Relaxed point defects in HgGeAgLiSe4 (I-4)

Each is one defect in a periodic cell, named by the atoms that it adds and removes. Nearby atoms may have rearranged, and its site needn't be the most stable one. Unless it was free, the lattice is the bulk crystal's, which may come from another functional.

One Ge vacancy (Ag8Ge7Hg8Li8Se32), relaxed in r2SCAN+rVV10:
63
Lattice="-11.6734 0 0 0 -11.6734 0 17.5101 17.5101 11.7882" pbc="T T T"
Ge -8.775 -8.799 0.016
Hg -5.83 -5.857 0.013
Hg -0.006 -0.052 0.005
Se -1.75 -7.353 1.43
Se -4.216 -4.294 1.441
Se 1.621 -4.341 1.421
Se -7.453 -1.678 1.403
Se -7.498 -7.412 1.459
Se -1.632 -1.612 1.456
Se -4.184 1.486 1.454
Se 1.626 1.511 1.483
Li 2.904 -5.846 2.936
Li 2.98 -0.063 2.874
Ag -5.824 2.885 2.927
Ag -0.06 2.956 2.857
Ag -0.07 -3.151 2.985
Li -2.924 -0.076 2.996
Li -2.879 -5.718 3.053
Ag -5.736 -2.857 3.058
Se 1.33 -1.319 4.334
Se 4.458 -4.579 4.412
Se 4.473 1.232 4.423
Se -4.488 4.568 4.425
Se 1.287 4.629 4.411
Se -1.344 1.357 4.478
Se -4.33 -1.352 4.605
Se -1.534 -4.38 4.712
Hg 3.027 3.077 5.706
Hg 2.985 -2.919 5.891
Se 0.012 0.005 5.905
Ge 5.9 -0.029 5.859
Ge -0.047 5.94 5.9
Ge 5.855 5.885 5.921
Hg 8.666 3.081 6.053
Hg 9.361 9.387 6.785
Se 7.132 7.303 7.232
Se 1.386 1.444 7.257
Se 4.553 10.344 7.349
Se 7.199 1.287 7.381
Se 4.557 4.484 7.351
Se 10.456 4.5 7.407
Se 1.206 7.345 7.367
Ag 8.637 5.879 8.745
Ag 8.902 11.343 8.67
Li 5.842 2.869 8.796
Ag 2.864 5.903 8.78
Li 5.816 8.696 8.786
Li 11.363 8.848 8.774
Li 11.656 2.847 8.853
Ag 2.832 11.656 8.86
Se 10.077 13.169 10.24
Se 7.379 4.163 10.296
Se 13.228 4.168 10.285
Se 4.29 7.459 10.342
Se 7.365 9.97 10.334
Se 13.132 9.956 10.289
Se 4.267 13.292 10.303
Se 10.079 7.409 10.358
Hg 5.802 11.615 11.746
Ge 8.739 14.513 11.715
Ge 14.548 8.714 11.761
Ge 14.578 14.574 11.768
Hg 11.672 17.453 11.778
